Relaxed structures from a DFT study of NH2NH adsorbed on Ir(111) precovered with 1.9 (MeCp) per nm²

They can include metastable forms and reference structures, such as a clean host or a free molecule. Learned potentials proposed many of the starting structures, and made any amorphous part.

A slab (C18H24Ir150N2), relaxed in rev-vdW-DF2 with the first 100 atoms held:
194
Lattice="13.643 0 0 -6.8215 11.8152 0 0 0 27.5" pbc="T T F"
Ir 1.364 0.788 6
Ir 4.093 0.788 6
Ir 6.821 0.788 6
Ir 9.55 0.788 6
Ir 12.279 0.788 6
Ir 0 3.151 6
Ir 2.729 3.151 6
Ir 5.457 3.151 6
Ir 8.186 3.151 6
Ir 10.914 3.151 6
Ir -1.364 5.514 6
Ir 1.364 5.514 6
Ir 4.093 5.514 6
Ir 6.822 5.514 6
Ir 9.55 5.514 6
Ir -2.729 7.877 6
Ir 0 7.877 6
Ir 2.729 7.877 6
Ir 5.457 7.877 6
Ir 8.186 7.877 6
Ir -4.093 10.24 6
Ir -1.364 10.24 6
Ir 1.364 10.24 6
Ir 4.093 10.24 6
Ir 6.822 10.24 6
Ir 0 0 8.228
Ir 2.729 0 8.228
Ir 5.457 0 8.228
Ir 8.186 0 8.228
Ir 10.914 0 8.228
Ir -1.364 2.363 8.228
Ir 1.364 2.363 8.228
Ir 4.093 2.363 8.228
Ir 6.822 2.363 8.228
Ir 9.55 2.363 8.228
Ir -2.729 4.726 8.228
Ir 0 4.726 8.228
Ir 2.729 4.726 8.228
Ir 5.457 4.726 8.228
Ir 8.186 4.726 8.228
Ir -4.093 7.089 8.228
Ir -1.364 7.089 8.228
Ir 1.364 7.089 8.228
Ir 4.093 7.089 8.228
Ir 6.821 7.089 8.228
Ir -5.457 9.452 8.228
Ir -2.729 9.452 8.228
Ir 0 9.452 8.228
Ir 2.729 9.452 8.228
Ir 5.457 9.452 8.228
Ir 0 1.575 10.456
Ir 2.729 1.575 10.456
Ir 5.457 1.575 10.456
Ir 8.186 1.575 10.456
Ir 10.914 1.575 10.456
Ir -1.364 3.938 10.456
Ir 1.364 3.938 10.456
Ir 4.093 3.938 10.456
Ir 6.822 3.938 10.456
Ir 9.55 3.938 10.456
Ir -2.729 6.301 10.456
Ir 0 6.301 10.456
Ir 2.729 6.301 10.456
Ir 5.457 6.301 10.456
Ir 8.186 6.301 10.456
Ir -4.093 8.665 10.456
Ir -1.364 8.665 10.456
Ir 1.364 8.665 10.456
Ir 4.093 8.665 10.456
Ir 6.821 8.665 10.456
Ir -5.457 11.027 10.456
Ir -2.729 11.027 10.456
Ir 0 11.027 10.456
Ir 2.729 11.027 10.456
Ir 5.457 11.027 10.456
Ir 1.364 0.788 12.684
Ir 4.093 0.788 12.684
Ir 6.821 0.788 12.684
Ir 9.55 0.788 12.684
Ir 12.279 0.788 12.684
Ir 0 3.151 12.684
Ir 2.729 3.151 12.684
Ir 5.457 3.151 12.684
Ir 8.186 3.151 12.684
Ir 10.914 3.151 12.684
Ir -1.364 5.514 12.684
Ir 1.364 5.514 12.684
Ir 4.093 5.514 12.684
Ir 6.822 5.514 12.684
Ir 9.55 5.514 12.684
Ir -2.729 7.877 12.684
Ir 0 7.877 12.684
Ir 2.729 7.877 12.684
Ir 5.457 7.877 12.684
Ir 8.186 7.877 12.684
Ir -4.093 10.24 12.684
Ir -1.364 10.24 12.684
Ir 1.364 10.24 12.684
Ir 4.093 10.24 12.684
Ir 6.822 10.24 12.684
Ir 2.727 0.005 14.912
Ir 1.382 2.348 14.899
Ir 4.083 2.377 14.947
Ir 6.828 2.356 14.899
Ir 9.539 2.367 14.922
Ir 12.271 2.367 14.898
Ir -0.015 4.723 14.892
Ir 2.729 4.719 14.879
Ir 5.463 4.723 14.899
Ir 8.209 4.713 14.909
Ir 10.91 4.727 14.907
Ir -4.074 7.082 14.908
Ir -1.379 7.089 14.913
Ir 1.382 7.08 14.931
Ir 4.09 7.088 14.89
Ir 6.815 7.079 14.92
Ir -5.457 9.469 14.908
Ir -2.723 9.461 14.895
Ir 0.001 9.469 14.908
Ir 2.721 9.476 14.907
Ir 5.458 9.458 14.876
Ir -6.805 11.807 14.904
Ir -1.367 11.808 14.937
Ir 1.361 11.813 14.913
Ir 4.076 11.808 14.909
Ir -0.024 1.584 17.036
Ir 5.456 1.625 17.043
Ir 10.945 1.55 17.035
Ir 1.326 3.93 17.047
Ir 8.174 6.316 17.042
Ir 1.369 8.629 17.048
Ir -4.092 8.656 17.047
Ir 8.17 1.586 17.137
Ir -1.343 3.925 17.133
Ir 4.067 3.948 17.148
Ir 6.829 3.931 17.067
Ir 0.018 6.315 17.055
Ir 2.694 6.289 17.148
Ir 5.514 6.349 17.115
Ir -1.379 8.669 17.07
Ir 4.112 8.68 17.055
Ir 6.814 8.666 17.072
Ir -2.74 11.004 17.138
Ir 5.447 11.004 17.059
Ir 2.717 1.594 17.284
Ir 9.536 3.945 17.284
Ir -2.721 6.341 17.314
Ir -5.503 11.005 17.31
Ir -0.015 11.013 17.281
Ir 2.762 11.004 17.319
N 3.625 5.262 18.738
N 4.837 5.968 19.115
C 8.184 1.02 19.187
C -1.81 4.196 19.18
C -3.229 11.307 19.19
C 7.001 0.109 19.266
C 9.368 0.108 19.287
C 3.391 0.976 19.267
C 1.983 1.27 19.317
C 10.45 3.635 19.262
C 9.497 4.709 19.327
C -1.994 5.675 19.28
C 0.622 10.557 19.322
C -4.608 10.739 19.287
C -3.395 6.005 19.377
C 2.119 10.547 19.37
C -5.59 11.791 19.366
H 3.074 4.96 19.552
H 5.477 5.35 19.635
H 4.622 6.83 19.635
H 10.318 0.44 19.713
H 6.053 0.456 19.676
H 4.155 1.645 19.671
H 10.27 2.64 19.668
H -1.208 6.317 19.683
H -4.786 9.747 19.703
H 8.166 1.907 19.834
H 1.56 2.173 19.763
H -1.038 3.737 19.813
H 8.509 4.621 19.787
H 0.046 9.741 19.767
H -2.465 10.859 19.84
H 12.867 0.625 19.85
H 8.711 7.438 19.891
H 2.527 8.488 19.886
H 6.325 10.693 20.049
H -3.26 8.024 20.116
H 3.925 9.587 20.059
C -3.917 7.147 20.204
C 2.835 9.502 20.185
C 6.783 11.686 20.166
H 0.188 0.032 21.237
H 9.69 6.844 21.268
H 2.59 9.641 21.255

A slab (C18H24Ir150N2), relaxed in rev-vdW-DF2 with the first 100 atoms held:
194
Lattice="13.643 0 0 -6.8215 11.8152 0 0 0 27.5" pbc="T T F"
Ir 1.364 0.788 6
Ir 4.093 0.788 6
Ir 6.821 0.788 6
Ir 9.55 0.788 6
Ir 12.279 0.788 6
Ir 0 3.151 6
Ir 2.729 3.151 6
Ir 5.457 3.151 6
Ir 8.186 3.151 6
Ir 10.914 3.151 6
Ir -1.364 5.514 6
Ir 1.364 5.514 6
Ir 4.093 5.514 6
Ir 6.822 5.514 6
Ir 9.55 5.514 6
Ir -2.729 7.877 6
Ir 0 7.877 6
Ir 2.729 7.877 6
Ir 5.457 7.877 6
Ir 8.186 7.877 6
Ir -4.093 10.24 6
Ir -1.364 10.24 6
Ir 1.364 10.24 6
Ir 4.093 10.24 6
Ir 6.822 10.24 6
Ir 0 0 8.228
Ir 2.729 0 8.228
Ir 5.457 0 8.228
Ir 8.186 0 8.228
Ir 10.914 0 8.228
Ir -1.364 2.363 8.228
Ir 1.364 2.363 8.228
Ir 4.093 2.363 8.228
Ir 6.822 2.363 8.228
Ir 9.55 2.363 8.228
Ir -2.729 4.726 8.228
Ir 0 4.726 8.228
Ir 2.729 4.726 8.228
Ir 5.457 4.726 8.228
Ir 8.186 4.726 8.228
Ir -4.093 7.089 8.228
Ir -1.364 7.089 8.228
Ir 1.364 7.089 8.228
Ir 4.093 7.089 8.228
Ir 6.821 7.089 8.228
Ir -5.457 9.452 8.228
Ir -2.729 9.452 8.228
Ir 0 9.452 8.228
Ir 2.729 9.452 8.228
Ir 5.457 9.452 8.228
Ir 0 1.575 10.456
Ir 2.729 1.575 10.456
Ir 5.457 1.575 10.456
Ir 8.186 1.575 10.456
Ir 10.914 1.575 10.456
Ir -1.364 3.938 10.456
Ir 1.364 3.938 10.456
Ir 4.093 3.938 10.456
Ir 6.822 3.938 10.456
Ir 9.55 3.938 10.456
Ir -2.729 6.301 10.456
Ir 0 6.301 10.456
Ir 2.729 6.301 10.456
Ir 5.457 6.301 10.456
Ir 8.186 6.301 10.456
Ir -4.093 8.665 10.456
Ir -1.364 8.665 10.456
Ir 1.364 8.665 10.456
Ir 4.093 8.665 10.456
Ir 6.821 8.665 10.456
Ir -5.457 11.027 10.456
Ir -2.729 11.027 10.456
Ir 0 11.027 10.456
Ir 2.729 11.027 10.456
Ir 5.457 11.027 10.456
Ir 1.364 0.788 12.684
Ir 4.093 0.788 12.684
Ir 6.821 0.788 12.684
Ir 9.55 0.788 12.684
Ir 12.279 0.788 12.684
Ir 0 3.151 12.684
Ir 2.729 3.151 12.684
Ir 5.457 3.151 12.684
Ir 8.186 3.151 12.684
Ir 10.914 3.151 12.684
Ir -1.364 5.514 12.684
Ir 1.364 5.514 12.684
Ir 4.093 5.514 12.684
Ir 6.822 5.514 12.684
Ir 9.55 5.514 12.684
Ir -2.729 7.877 12.684
Ir 0 7.877 12.684
Ir 2.729 7.877 12.684
Ir 5.457 7.877 12.684
Ir 8.186 7.877 12.684
Ir -4.093 10.24 12.684
Ir -1.364 10.24 12.684
Ir 1.364 10.24 12.684
Ir 4.093 10.24 12.684
Ir 6.822 10.24 12.684
Ir 0 0 14.908
Ir 5.456 0.005 14.914
Ir -1.346 2.349 14.9
Ir 1.356 2.349 14.91
Ir 6.803 2.353 14.903
Ir 9.547 2.363 14.899
Ir -0.005 4.723 14.878
Ir 2.73 4.722 14.884
Ir 5.463 4.724 14.894
Ir 8.188 4.749 14.904
Ir -2.731 4.75 14.902
Ir -4.094 7.091 14.908
Ir -1.379 7.083 14.912
Ir 1.384 7.078 14.924
Ir 4.097 7.092 14.895
Ir 6.829 7.079 14.938
Ir -5.45 9.457 14.913
Ir -2.729 9.455 14.912
Ir 0.002 9.465 14.917
Ir 2.73 9.455 14.88
Ir 5.463 9.468 14.916
Ir -4.089 11.812 14.916
Ir 1.343 11.806 14.9
Ir 4.114 11.802 14.905
Ir 4.113 2.377 14.961
Ir 2.72 1.604 17.043
Ir 8.215 1.588 17.042
Ir 10.883 1.594 17.037
Ir 9.544 3.902 17.043
Ir -1.331 8.639 17.04
Ir 6.797 8.664 17.038
Ir -1.356 3.945 17.055
Ir 1.31 3.936 17.061
Ir 6.83 3.934 17.061
Ir 4.053 3.951 17.144
Ir 0.005 6.287 17.069
Ir 5.486 6.327 17.1
Ir -4.087 8.669 17.125
Ir 1.389 8.652 17.073
Ir 4.066 8.684 17.076
Ir -5.455 11.027 17.132
Ir -2.731 11.022 17.123
Ir 2.724 11.006 17.056
Ir 2.685 6.291 17.162
Ir -0.012 1.601 17.286
Ir 5.455 1.611 17.308
Ir -2.687 6.282 17.31
Ir 8.179 6.287 17.285
Ir 0.03 11.005 17.284
Ir 5.419 11.011 17.313
N 3.613 5.259 18.75
N 4.817 5.982 19.12
C -4.098 8.123 19.178
C -5.927 11.314 19.183
C -2.247 11.276 19.176
C 4.773 0.94 19.279
C 0.692 0.98 19.269
C -0.716 1.273 19.322
C 8.833 5.836 19.322
C -2.906 7.227 19.279
C 8.37 7.198 19.264
C -0.866 10.704 19.263
C 6.337 10.741 19.283
C 0.096 11.772 19.321
C 6.177 1.257 19.367
C -3.313 5.846 19.368
C 5.354 11.793 19.367
H 3.058 4.968 19.566
H 4.578 6.856 19.611
H 1.46 1.641 19.673
H 4.001 1.588 19.702
H 5.451 5.388 19.673
H 7.415 7.535 19.675
H -1.959 7.582 19.692
H -0.679 9.706 19.662
H 6.167 9.748 19.706
H -1.133 2.173 19.776
H 8.278 5.015 19.78
H -4.113 9.007 19.828
H -3.011 10.831 19.825
H -5.158 10.879 19.833
H 1.083 11.678 19.777
H 10.186 0.651 19.879
H 7.733 2.68 19.864
H 10.761 3.791 19.881
H -1.494 4.898 20.046
H 3.61 10.71 20.047
H 6.071 3.275 20.116
C 6.723 2.391 20.192
C -2.582 4.809 20.177
C 4.088 11.692 20.177
H 11.147 0.017 21.248
H -2.821 4.943 21.249
H 6.772 2.086 21.255

A slab (C18H24Ir150N2), relaxed in rev-vdW-DF2 with the first 100 atoms held:
194
Lattice="13.643 0 0 -6.8215 11.8152 0 0 0 27.5" pbc="T T F"
Ir 1.364 0.788 6
Ir 4.093 0.788 6
Ir 6.821 0.788 6
Ir 9.55 0.788 6
Ir 12.279 0.788 6
Ir 0 3.151 6
Ir 2.729 3.151 6
Ir 5.457 3.151 6
Ir 8.186 3.151 6
Ir 10.914 3.151 6
Ir -1.364 5.514 6
Ir 1.364 5.514 6
Ir 4.093 5.514 6
Ir 6.822 5.514 6
Ir 9.55 5.514 6
Ir -2.729 7.877 6
Ir 0 7.877 6
Ir 2.729 7.877 6
Ir 5.457 7.877 6
Ir 8.186 7.877 6
Ir -4.093 10.24 6
Ir -1.364 10.24 6
Ir 1.364 10.24 6
Ir 4.093 10.24 6
Ir 6.822 10.24 6
Ir 0 0 8.228
Ir 2.729 0 8.228
Ir 5.457 0 8.228
Ir 8.186 0 8.228
Ir 10.914 0 8.228
Ir -1.364 2.363 8.228
Ir 1.364 2.363 8.228
Ir 4.093 2.363 8.228
Ir 6.822 2.363 8.228
Ir 9.55 2.363 8.228
Ir -2.729 4.726 8.228
Ir 0 4.726 8.228
Ir 2.729 4.726 8.228
Ir 5.457 4.726 8.228
Ir 8.186 4.726 8.228
Ir -4.093 7.089 8.228
Ir -1.364 7.089 8.228
Ir 1.364 7.089 8.228
Ir 4.093 7.089 8.228
Ir 6.821 7.089 8.228
Ir -5.457 9.452 8.228
Ir -2.729 9.452 8.228
Ir 0 9.452 8.228
Ir 2.729 9.452 8.228
Ir 5.457 9.452 8.228
Ir 0 1.575 10.456
Ir 2.729 1.575 10.456
Ir 5.457 1.575 10.456
Ir 8.186 1.575 10.456
Ir 10.914 1.575 10.456
Ir -1.364 3.938 10.456
Ir 1.364 3.938 10.456
Ir 4.093 3.938 10.456
Ir 6.822 3.938 10.456
Ir 9.55 3.938 10.456
Ir -2.729 6.301 10.456
Ir 0 6.301 10.456
Ir 2.729 6.301 10.456
Ir 5.457 6.301 10.456
Ir 8.186 6.301 10.456
Ir -4.093 8.665 10.456
Ir -1.364 8.665 10.456
Ir 1.364 8.665 10.456
Ir 4.093 8.665 10.456
Ir 6.821 8.665 10.456
Ir -5.457 11.027 10.456
Ir -2.729 11.027 10.456
Ir 0 11.027 10.456
Ir 2.729 11.027 10.456
Ir 5.457 11.027 10.456
Ir 1.364 0.788 12.684
Ir 4.093 0.788 12.684
Ir 6.821 0.788 12.684
Ir 9.55 0.788 12.684
Ir 12.279 0.788 12.684
Ir 0 3.151 12.684
Ir 2.729 3.151 12.684
Ir 5.457 3.151 12.684
Ir 8.186 3.151 12.684
Ir 10.914 3.151 12.684
Ir -1.364 5.514 12.684
Ir 1.364 5.514 12.684
Ir 4.093 5.514 12.684
Ir 6.822 5.514 12.684
Ir 9.55 5.514 12.684
Ir -2.729 7.877 12.684
Ir 0 7.877 12.684
Ir 2.729 7.877 12.684
Ir 5.457 7.877 12.684
Ir 8.186 7.877 12.684
Ir -4.093 10.24 12.684
Ir -1.364 10.24 12.684
Ir 1.364 10.24 12.684
Ir 4.093 10.24 12.684
Ir 6.822 10.24 12.684
Ir 5.459 0.006 14.914
Ir -1.364 2.362 14.909
Ir 1.36 2.35 14.892
Ir 6.811 2.353 14.902
Ir 9.545 2.374 14.917
Ir -0.013 4.721 14.891
Ir 2.724 4.721 14.884
Ir 5.46 4.72 14.894
Ir 8.207 4.713 14.91
Ir 10.907 4.727 14.906
Ir -4.075 7.084 14.905
Ir -1.381 7.087 14.915
Ir 1.38 7.074 14.926
Ir 4.095 7.087 14.89
Ir 6.812 7.083 14.922
Ir -5.454 9.476 14.902
Ir -2.723 9.46 14.894
Ir 0.006 9.465 14.916
Ir 2.728 9.455 14.877
Ir 5.462 9.477 14.907
Ir -4.091 11.807 14.929
Ir 1.345 11.809 14.908
Ir 4.106 11.808 14.913
Ir 6.821 11.814 14.909
Ir 4.113 2.377 14.959
Ir 2.717 1.608 17.04
Ir 8.19 1.585 17.049
Ir 10.876 1.55 17.035
Ir 8.169 6.321 17.043
Ir 6.838 8.648 17.041
Ir -0.005 1.591 17.128
Ir -1.356 3.943 17.129
Ir 1.319 3.923 17.055
Ir 4.053 3.948 17.138
Ir 6.823 3.94 17.064
Ir 0.015 6.313 17.052
Ir 5.51 6.343 17.113
Ir -1.362 8.65 17.058
Ir 1.39 8.65 17.075
Ir -4.084 8.674 17.057
Ir 4.069 8.677 17.063
Ir -2.729 11.007 17.131
Ir 2.729 10.997 17.061
Ir 2.69 6.292 17.156
Ir 5.456 1.602 17.287
Ir 9.526 3.929 17.289
Ir -2.727 6.339 17.308
Ir -5.451 11.02 17.283
Ir 0.034 10.996 17.308
Ir 5.414 11.008 17.318
N 3.615 5.253 18.738
N 4.829 5.954 19.116
C -0.019 1.052 19.179
C -1.83 4.203 19.18
C -2.255 11.306 19.184
C 12.446 0.136 19.282
C 1.171 0.151 19.26
C 4.796 0.972 19.269
C 6.21 1.234 19.325
C 10.43 3.636 19.269
C 9.474 4.71 19.324
C -2.02 5.683 19.28
C -6.083 10.597 19.325
C -0.889 10.709 19.28
C -3.422 6.009 19.367
C 6.062 10.579 19.37
C 0.114 11.741 19.369
H 3.063 4.95 19.551
H 5.467 5.333 19.633
H 4.607 6.808 19.647
H 2.117 0.508 19.665
H 11.498 0.474 19.708
H 4.048 1.651 19.685
H 10.245 2.641 19.679
H -1.237 6.326 19.687
H -0.736 9.704 19.68
H 8.962 0.514 19.847
H -0.01 1.944 19.818
H 6.65 2.127 19.774
H -1.056 3.759 19.818
H 8.487 4.623 19.784
H -5.505 9.793 19.787
H -3.029 10.872 19.831
H 8.657 7.416 19.869
H 5.776 8.535 19.963
H 4.283 9.521 20.009
H -3.334 8.056 20.051
H 1.806 10.595 20.065
C -3.96 7.16 20.175
C 5.366 9.531 20.197
C 1.379 11.603 20.172
H -3.972 6.884 21.247
H 1.158 11.783 21.241
H 5.541 9.73 21.271

A slab (C18H24Ir150N2), relaxed in rev-vdW-DF2 with the first 100 atoms held:
194
Lattice="13.643 0 0 -6.8215 11.8152 0 0 0 27.5" pbc="T T F"
Ir 1.364 0.788 6
Ir 4.093 0.788 6
Ir 6.821 0.788 6
Ir 9.55 0.788 6
Ir 12.279 0.788 6
Ir 0 3.151 6
Ir 2.729 3.151 6
Ir 5.457 3.151 6
Ir 8.186 3.151 6
Ir 10.914 3.151 6
Ir -1.364 5.514 6
Ir 1.364 5.514 6
Ir 4.093 5.514 6
Ir 6.822 5.514 6
Ir 9.55 5.514 6
Ir -2.729 7.877 6
Ir 0 7.877 6
Ir 2.729 7.877 6
Ir 5.457 7.877 6
Ir 8.186 7.877 6
Ir -4.093 10.24 6
Ir -1.364 10.24 6
Ir 1.364 10.24 6
Ir 4.093 10.24 6
Ir 6.822 10.24 6
Ir 0 0 8.228
Ir 2.729 0 8.228
Ir 5.457 0 8.228
Ir 8.186 0 8.228
Ir 10.914 0 8.228
Ir -1.364 2.363 8.228
Ir 1.364 2.363 8.228
Ir 4.093 2.363 8.228
Ir 6.822 2.363 8.228
Ir 9.55 2.363 8.228
Ir -2.729 4.726 8.228
Ir 0 4.726 8.228
Ir 2.729 4.726 8.228
Ir 5.457 4.726 8.228
Ir 8.186 4.726 8.228
Ir -4.093 7.089 8.228
Ir -1.364 7.089 8.228
Ir 1.364 7.089 8.228
Ir 4.093 7.089 8.228
Ir 6.821 7.089 8.228
Ir -5.457 9.452 8.228
Ir -2.729 9.452 8.228
Ir 0 9.452 8.228
Ir 2.729 9.452 8.228
Ir 5.457 9.452 8.228
Ir 0 1.575 10.456
Ir 2.729 1.575 10.456
Ir 5.457 1.575 10.456
Ir 8.186 1.575 10.456
Ir 10.914 1.575 10.456
Ir -1.364 3.938 10.456
Ir 1.364 3.938 10.456
Ir 4.093 3.938 10.456
Ir 6.822 3.938 10.456
Ir 9.55 3.938 10.456
Ir -2.729 6.301 10.456
Ir 0 6.301 10.456
Ir 2.729 6.301 10.456
Ir 5.457 6.301 10.456
Ir 8.186 6.301 10.456
Ir -4.093 8.665 10.456
Ir -1.364 8.665 10.456
Ir 1.364 8.665 10.456
Ir 4.093 8.665 10.456
Ir 6.821 8.665 10.456
Ir -5.457 11.027 10.456
Ir -2.729 11.027 10.456
Ir 0 11.027 10.456
Ir 2.729 11.027 10.456
Ir 5.457 11.027 10.456
Ir 1.364 0.788 12.684
Ir 4.093 0.788 12.684
Ir 6.821 0.788 12.684
Ir 9.55 0.788 12.684
Ir 12.279 0.788 12.684
Ir 0 3.151 12.684
Ir 2.729 3.151 12.684
Ir 5.457 3.151 12.684
Ir 8.186 3.151 12.684
Ir 10.914 3.151 12.684
Ir -1.364 5.514 12.684
Ir 1.364 5.514 12.684
Ir 4.093 5.514 12.684
Ir 6.822 5.514 12.684
Ir 9.55 5.514 12.684
Ir -2.729 7.877 12.684
Ir 0 7.877 12.684
Ir 2.729 7.877 12.684
Ir 5.457 7.877 12.684
Ir 8.186 7.877 12.684
Ir -4.093 10.24 12.684
Ir -1.364 10.24 12.684
Ir 1.364 10.24 12.684
Ir 4.093 10.24 12.684
Ir 6.822 10.24 12.684
Ir 5.459 0.006 14.913
Ir -1.357 2.371 14.922
Ir 1.359 2.351 14.893
Ir 6.809 2.352 14.902
Ir 9.553 2.368 14.903
Ir -2.727 4.728 14.909
Ir -0.02 4.715 14.898
Ir 2.724 4.721 14.885
Ir 5.459 4.72 14.892
Ir 8.198 4.72 14.903
Ir -4.075 7.09 14.91
Ir -1.375 7.085 14.903
Ir 1.38 7.073 14.927
Ir 4.097 7.088 14.89
Ir 6.812 7.084 14.921
Ir -5.454 9.477 14.902
Ir -2.724 9.459 14.894
Ir 0.007 9.464 14.914
Ir 2.731 9.458 14.876
Ir 5.465 9.478 14.91
Ir -6.821 11.814 14.91
Ir -4.091 11.808 14.927
Ir 1.345 11.809 14.908
Ir 4.106 11.809 14.912
Ir 4.113 2.377 14.96
Ir 2.72 1.607 17.041
Ir 8.199 1.593 17.045
Ir 10.875 1.553 17.037
Ir 0.019 6.316 17.042
Ir 6.837 8.649 17.043
Ir -1.362 8.653 17.049
Ir 0.001 1.584 17.129
Ir 1.327 3.917 17.051
Ir 4.052 3.948 17.138
Ir 6.833 3.944 17.067
Ir 5.511 6.342 17.113
Ir 8.17 6.322 17.052
Ir 1.39 8.649 17.074
Ir -4.084 8.673 17.063
Ir 4.066 8.678 17.063
Ir -2.728 11.009 17.126
Ir 2.731 11.002 17.061
Ir 9.518 3.932 17.161
Ir 2.694 6.292 17.156
Ir 5.463 1.601 17.287
Ir -1.369 3.935 17.274
Ir -2.739 6.341 17.273
Ir -5.449 11.02 17.282
Ir 0.036 10.996 17.301
Ir 5.416 11.003 17.324
N 3.619 5.252 18.741
N 4.834 5.953 19.115
C -0.015 1.042 19.183
C 10.003 4.264 19.214
C -2.261 11.301 19.179
C 1.179 0.146 19.262
C 12.454 0.118 19.287
C 4.803 0.964 19.269
C 6.219 1.214 19.326
C 11.389 3.682 19.258
C -1.271 4.73 19.309
C 10.236 5.751 19.256
C -1.996 6.032 19.308
C -6.067 10.59 19.325
C -0.902 10.694 19.272
C 6.079 10.564 19.373
C 0.113 11.713 19.366
H 3.07 4.954 19.557
H 5.479 5.333 19.626
H 4.616 6.806 19.649
H 11.504 0.443 19.719
H 2.125 0.508 19.664
H 4.063 1.649 19.688
H 11.545 2.689 19.681
H 9.474 6.418 19.667
H -1.56 6.931 19.744
H -0.756 9.685 19.665
H 9.003 0.381 19.799
H -0.004 1.933 19.825
H 6.661 2.103 19.777
H -0.28 4.629 19.753
H -5.484 9.784 19.776
H -3.038 10.867 19.822
H 5.803 8.519 19.957
H 4.305 9.499 20.015
H 8.922 2.629 20.128
H 8.02 4.16 20.065
H 1.734 10.503 20.104
C 9.017 3.719 20.227
C 5.39 9.511 20.199
C 1.376 11.541 20.166
H 1.181 11.786 21.227
H 9.344 3.951 21.259
H 5.568 9.707 21.273
